Relaxed structures: P42/mnm RuO2(110) on P41212 SiO2(001)

5 cells of RuO2(110) on 4 of SiO2(001), with [1-11] along [110]; the film is strained by +0.7% and −0.9% in the plane and +0.0% along its normal. The learned potential PET-MAD placed the film on the substrate, for up to three pairs of terminations. DFT then relaxed up to 6 Å on each side of the interface, with the rest of the substrate held and the rest of the film rigid, and the same atoms of each slab alone.

The strained slab of P42/mnm RuO2(110) alone (80 O and 40 Ru atoms), relaxed in r2SCAN+rVV10:
120
Lattice="4.9536 4.9536 0 -9.9073 9.9073 0 0 0 25.6" pbc="T T F"
O 1.75 5.624 6.9
O -1.222 6.615 6.9
O -4.194 7.606 6.9
O -7.167 8.597 6.9
O -5.185 14.541 6.9
O -1.096 2.016 8.039
O 2.616 3.291 8.041
O -0.356 4.281 8.041
Ru 3.237 5.13 7.973
O -3.329 5.272 8.041
Ru 0.264 6.121 7.973
Ru -2.708 7.112 7.973
O 0.885 7.961 8.039
Ru -5.68 8.102 7.973
O -2.087 8.951 8.039
Ru -8.652 9.093 7.973
O -5.059 9.942 8.039
O -8.031 10.933 8.039
O -1.347 11.216 8.041
O -4.319 12.207 8.041
Ru 0.76 2.653 8.177
Ru -2.212 3.644 8.177
Ru -0.231 9.588 8.177
Ru -3.203 10.579 8.177
Ru -6.175 11.57 8.177
O 1.75 5.625 9.276
O -1.222 6.615 9.276
O -4.194 7.606 9.276
O -7.166 8.597 9.276
O -5.185 14.541 9.276
O 0.759 2.651 10.037
O -2.213 3.642 10.037
O -0.232 9.586 10.037
O -3.204 10.577 10.037
O -6.176 11.568 10.037
Ru -0.727 3.147 11.242
O 2.859 3.979 11.21
Ru -3.7 4.137 11.242
O -0.113 4.97 11.21
Ru 1.75 5.623 11.197
O -3.086 5.96 11.21
O 3.613 6.277 11.212
Ru -1.222 6.614 11.197
O -6.058 6.951 11.21
O 0.641 7.268 11.212
Ru -4.195 7.605 11.197
O -2.332 8.258 11.212
Ru -7.167 8.595 11.197
O -5.304 9.249 11.212
Ru -1.718 10.082 11.242
O -8.276 10.24 11.212
Ru -4.69 11.072 11.242
Ru -7.662 12.063 11.242
O -4.076 12.896 11.21
Ru -5.185 14.54 11.197
O 0.759 2.651 12.448
O -2.214 3.642 12.448
O -0.232 9.586 12.448
O -3.204 10.577 12.448
O -6.176 11.568 12.448
O 1.749 5.62 13.153
O -1.223 6.611 13.153
O -4.195 7.602 13.153
O -7.167 8.593 13.153
O -5.186 14.537 13.153
O -1.108 1.999 14.38
Ru 0.758 2.647 14.397
O 2.626 3.296 14.384
Ru -2.214 3.638 14.397
O -0.347 4.287 14.384
Ru 3.235 5.125 14.367
O -3.319 5.277 14.384
Ru 0.262 6.116 14.367
Ru -2.71 7.107 14.367
O 0.873 7.944 14.38
Ru -5.682 8.097 14.367
O -2.099 8.934 14.38
Ru -8.654 9.088 14.367
Ru -0.233 9.582 14.397
O -5.071 9.925 14.38
Ru -3.205 10.573 14.397
O -8.043 10.916 14.38
O -1.337 11.222 14.384
Ru -6.177 11.563 14.397
O -4.309 12.212 14.384
O 1.749 5.623 15.573
O -1.223 6.614 15.573
O -4.195 7.605 15.573
O -7.167 8.595 15.573
O -5.186 14.54 15.573
O 0.756 2.645 16.334
O -2.216 3.636 16.334
O -0.235 9.581 16.334
O -3.207 10.571 16.334
O -6.179 11.562 16.334
Ru 1.745 5.616 17.445
Ru -1.228 6.606 17.445
Ru -4.2 7.597 17.445
Ru -7.172 8.588 17.445
Ru -5.191 14.532 17.445
Ru -0.729 3.139 17.618
O 2.856 3.995 17.578
Ru -3.701 4.129 17.618
O -0.116 4.986 17.578
O -3.088 5.976 17.578
O 3.607 6.247 17.59
O -6.06 6.967 17.578
O 0.635 7.238 17.59
O -2.337 8.229 17.59
O -5.309 9.22 17.59
Ru -1.72 10.074 17.618
O -8.282 10.21 17.59
Ru -4.692 11.064 17.618
Ru -7.664 12.055 17.618
O -4.079 12.911 17.578
O 0.759 2.648 18.708
O -2.213 3.639 18.708
O -0.232 9.584 18.708
O -3.204 10.574 18.708
O -6.176 11.565 18.708

The interface (168 O, 40 Ru and 44 Si atoms), relaxed in r2SCAN+rVV10:
252
Lattice="4.9536 4.9536 0 -9.9073 9.9073 0 0 0 44.8" pbc="T T F"
O -0.788 1.311 6.93
O -5.742 6.264 6.93
O -0.788 6.264 6.93
O -5.742 11.218 6.93
Si 0.475 0.944 7.675
Si -4.478 5.897 7.675
Si 0.475 5.897 7.675
Si -4.478 10.851 7.675
O -3.851 4.433 7.842
O 1.103 4.433 7.842
O -8.805 9.386 7.842
O -3.851 9.386 7.842
O 1.343 1.916 8.611
O -3.611 6.87 8.611
O 1.343 6.87 8.611
O -3.611 11.824 8.611
Si -3.424 3.457 9.061
Si 1.529 3.457 9.061
Si -8.378 8.41 9.061
Si -3.424 8.41 9.061
O -1.89 3.669 9.498
O 3.064 3.669 9.498
O -6.844 8.622 9.498
O -1.89 8.622 9.498
O 0.587 3.775 10.34
O -4.367 8.728 10.34
O 0.587 8.728 10.34
O -4.367 13.682 10.34
Si -0.953 3.99 10.773
Si -5.907 8.944 10.773
Si -0.953 8.944 10.773
Si -5.907 13.897 10.773
O -1.163 5.529 11.211
O 3.791 5.529 11.211
O -6.117 10.483 11.211
O -1.163 10.483 11.211
O -1.302 3.046 12.031
O -6.256 7.999 12.031
O -1.302 7.999 12.031
O -6.256 12.953 12.031
Si -1.512 1.512 12.481
Si -6.466 6.466 12.481
Si -1.513 6.466 12.481
Si -6.466 11.42 12.481
O -3.046 6.256 12.931
O 1.908 6.256 12.931
O -7.999 11.21 12.931
O -3.046 11.21 12.931
O -0.569 1.174 13.745
O -5.523 6.128 13.745
O -0.569 6.128 13.745
O -5.523 11.082 13.745
Si 0.964 0.964 14.195
Si -3.989 5.918 14.195
Si 0.964 5.918 14.195
Si -3.989 10.872 14.195
O -3.779 4.385 14.645
O 1.174 4.385 14.645
O -8.733 9.338 14.645
O -3.779 9.338 14.645
O 1.302 1.908 15.459
O -3.651 6.862 15.459
O 1.302 6.862 15.459
O -3.651 11.815 15.459
Si -3.441 3.441 15.909
Si 1.513 3.441 15.909
Si -8.395 8.395 15.909
Si -3.441 8.395 15.909
O -1.908 3.651 16.358
O 3.046 3.651 16.358
O -6.862 8.605 16.358
O -1.908 8.605 16.358
O 0.569 3.779 17.172
O -4.385 8.733 17.172
O 0.569 8.733 17.172
O -4.385 13.687 17.172
Si -0.964 3.989 17.622
Si 3.989 3.989 17.622
Si -5.918 8.943 17.622
Si -0.964 8.943 17.622
O -1.174 5.523 18.072
O 3.779 5.523 18.072
O -6.128 10.476 18.072
O -1.174 10.476 18.072
O -1.302 3.046 18.886
O -6.256 7.999 18.886
O -1.302 7.999 18.886
O -6.256 12.953 18.886
Si -1.512 1.512 19.336
Si -6.466 6.466 19.336
Si -1.513 6.466 19.336
Si -6.466 11.42 19.336
O 1.938 5.885 19.6
O -8.027 11.401 19.717
O -3.044 11.134 19.782
O -3.003 6.319 19.971
O -0.516 6.05 20.544
O -0.574 1.316 20.644
O -5.551 6.251 20.621
O -5.512 11.076 20.616
Si 1.021 5.773 20.924
Si 0.989 1.111 20.994
Si -3.961 10.939 21.1
Si -4.061 6.068 21.182
O -8.642 9.44 21.186
O -4.043 4.534 21.655
O 1.118 4.408 21.784
O 1.667 6.942 21.774
O -3.706 9.501 21.787
O -3.537 12.022 22.234
O 1.43 1.934 22.332
O -3.9 7.028 22.473
Si 1.418 8.287 22.569
Si -8.428 8.64 22.561
Si 1.413 3.411 23.025
O -2.03 3.713 23.023
Si -3.677 8.517 23.075
O -7.067 9.151 23.243
O -4.652 13.986 23.551
O 0.331 7.81 23.664
O 2.739 3.811 23.845
O -2.241 8.48 23.811
O -1.245 1.291 23.978
Si -1.271 2.9 24.191
O 0.275 3.402 24.202
O -4.75 9.038 24.181
Si 4.009 4.693 24.308
Si -0.893 8.17 24.636
Si -6.263 9.496 24.601
O -6.287 11.011 25.183
O -2.173 3.327 25.441
O -0.427 9.518 25.387
O -1.159 6.897 25.697
O -6.956 8.587 25.825
O 4.503 4.589 25.88
O 1.692 5.642 26.137
O -4.126 7.531 26.177
O 2.587 3.235 27.125
Ru -8.66 9.048 27.144
Ru -6.19 11.493 27.117
O -4.314 12.176 27.093
O -0.373 4.266 27.213
Ru 3.127 5.103 27.236
O -3.272 5.247 27.189
Ru 0.218 6.144 27.16
Ru -2.638 7.1 27.183
Ru -5.594 8.042 27.227
O -8.092 10.872 27.218
Ru 0.744 2.614 27.341
Ru -2.207 3.607 27.297
O 0.86 7.955 27.316
Ru -0.211 9.6 27.274
O -5.019 9.88 27.273
O -1.341 11.227 27.27
O -1.103 1.929 27.355
O -2.078 8.948 27.351
Ru -3.195 10.567 27.374
O -7.191 8.569 28.38
O -5.186 14.46 28.387
O 1.659 5.582 28.451
O -1.224 6.59 28.479
O -4.14 7.535 28.463
O -6.166 11.592 29.089
O 0.769 2.651 29.199
O -2.205 3.655 29.191
O -0.208 9.615 29.193
O -3.197 10.598 29.22
O 3.611 6.27 30.347
Ru -7.168 8.59 30.34
O -5.302 9.245 30.346
O -8.273 10.239 30.348
Ru -5.179 14.528 30.337
Ru -0.732 3.14 30.406
O 2.865 3.968 30.361
Ru -3.699 4.128 30.403
O -0.119 4.956 30.408
Ru 1.739 5.615 30.377
O -3.077 5.943 30.408
Ru -1.218 6.605 30.391
O -6.048 6.947 30.37
O 0.644 7.27 30.392
Ru -4.176 7.595 30.381
O -2.318 8.259 30.394
Ru -1.698 10.081 30.409
Ru -4.708 11.073 30.376
Ru -7.64 12.05 30.368
O -4.074 12.885 30.368
O 0.762 2.645 31.608
O -2.21 3.635 31.608
O -0.228 9.58 31.608
O -3.2 10.57 31.608
O -6.173 11.561 31.608
O 1.753 5.614 32.313
O -1.219 6.605 32.313
O -4.191 7.596 32.313
O -7.163 8.586 32.313
O -5.182 14.531 32.313
O -1.104 1.993 33.54
O 2.63 3.289 33.544
O -0.343 4.28 33.544
Ru 3.238 5.119 33.527
O -3.315 5.271 33.544
Ru 0.266 6.109 33.527
Ru -2.706 7.1 33.527
O 0.877 7.937 33.54
Ru -5.678 8.091 33.527
O -2.095 8.928 33.54
Ru -8.65 9.082 33.527
O -5.067 9.919 33.54
O -8.04 10.909 33.54
O -1.334 11.215 33.544
O -4.306 12.206 33.544
Ru 0.762 2.64 33.557
Ru -2.21 3.631 33.557
Ru -0.229 9.575 33.557
Ru -3.201 10.566 33.557
Ru -6.173 11.557 33.557
O 1.753 5.617 34.732
O -1.219 6.607 34.732
O -4.191 7.598 34.732
O -7.163 8.589 34.732
O -5.182 14.533 34.732
O 0.76 2.639 35.494
O -2.212 3.63 35.494
O -0.231 9.574 35.494
O -3.203 10.565 35.494
O -6.175 11.556 35.494
Ru 1.749 5.609 36.604
Ru -1.224 6.6 36.604
Ru -4.196 7.591 36.604
Ru -7.168 8.581 36.604
Ru -5.187 14.526 36.604
O 2.86 3.988 36.738
O -0.112 4.979 36.738
O -3.084 5.97 36.738
O 3.611 6.241 36.75
O -6.056 6.96 36.738
O 0.639 7.232 36.75
O -2.333 8.222 36.75
O -5.306 9.213 36.75
O -8.278 10.204 36.75
O -4.075 12.905 36.738
Ru -0.725 3.132 36.777
Ru -3.697 4.123 36.777
Ru -1.716 10.067 36.777
Ru -4.688 11.058 36.777
Ru -7.66 12.049 36.777
O 0.763 2.642 37.867
O -2.209 3.633 37.867
O -0.228 9.577 37.867
O -3.2 10.568 37.867
O -6.172 11.559 37.867
